Relaxed crystal structures

Na2Ge4O9 (C2), relaxed in r2SCAN:
{"group": "C2", "cell": {"a": 7.315, "b": 11.129, "c": 4.735, "beta": 113.49}, "sites": [["Na", "4c", 0.1095, 0, 0.7921], ["Ge", "2a", 0, 0.6732, 0], ["Ge", "2b", 0, 0.4794, 0.5], ["Ge", "4c", 0.2154, 0.2492, 0.3067], ["O", "2a", 0, 0.1891, 0], ["O", "4c", 0.1088, 0.7929, 0.8395], ["O", "4c", 0.1254, 0.5601, 0.8367], ["O", "4c", 0.1821, 0.3948, 0.434], ["O", "4c", 0.2368, 0.6555, 0.3774]]}

NaGe2N3 (Cm), relaxed in r2SCAN:
{"group": "Cm", "cell": {"a": 5.771, "b": 9.846, "c": 7.914, "beta": 102.53}, "sites": [["Na", "2a", 0.998, 0, 0.978], ["Na", "2a", 0.4197, 0, 0.2869], ["Na", "2a", 0.2093, 0, 0.6244], ["Ge", "4b", 0.5083, 0.1683, -0.0189], ["Ge", "4b", 0.9193, 0.1686, 0.3165], ["Ge", "4b", 0.7083, 0.1667, 0.6465], ["N", "4b", 0.7754, 0.2022, 0.8853], ["N", "4b", 0.604, 0.2114, 0.2163], ["N", "4b", 0.968, 0.2105, 0.5521], ["N", "2a", 0.3841, 0, 0.942], ["N", "2a", 0.009, 0, 0.275], ["N", "2a", 0.6036, 0, 0.5836]]}

NaGe2N3 (Cc), relaxed in r2SCAN:
{"group": "Cc", "cell": {"a": 10.029, "b": 5.702, "c": 5.908, "beta": 121.6}, "sites": [["Na", "4a", 0.993, 0.0746, 0.98], ["Ge", "4a", 0.3347, 0.0553, 0.0426], ["Ge", "4a", 0.6702, 0.0889, 0.0604], ["N", "4a", 0.1692, 0.1342, 0.4175], ["N", "4a", 0.4634, 0.0159, 0.4112], ["N", "4a", 0.767, 0.1251, 0.4407]]}

NaGe2N3 (Cmc21), relaxed in r2SCAN:
{"group": "Cmc2_1", "cell": {"a": 3.131, "b": 17.713, "c": 5.323}, "sites": [["Na", "4a", 0, 0.1119, 0.98], ["Ge", "4a", 0, 0.4497, -0.0037], ["Ge", "4a", 0, 0.7852, -0.0342], ["N", "4a", 0, 0.1133, 0.4259], ["N", "4a", 0, 0.4649, 0.326], ["N", "4a", 0, 0.7558, 0.3162]]}
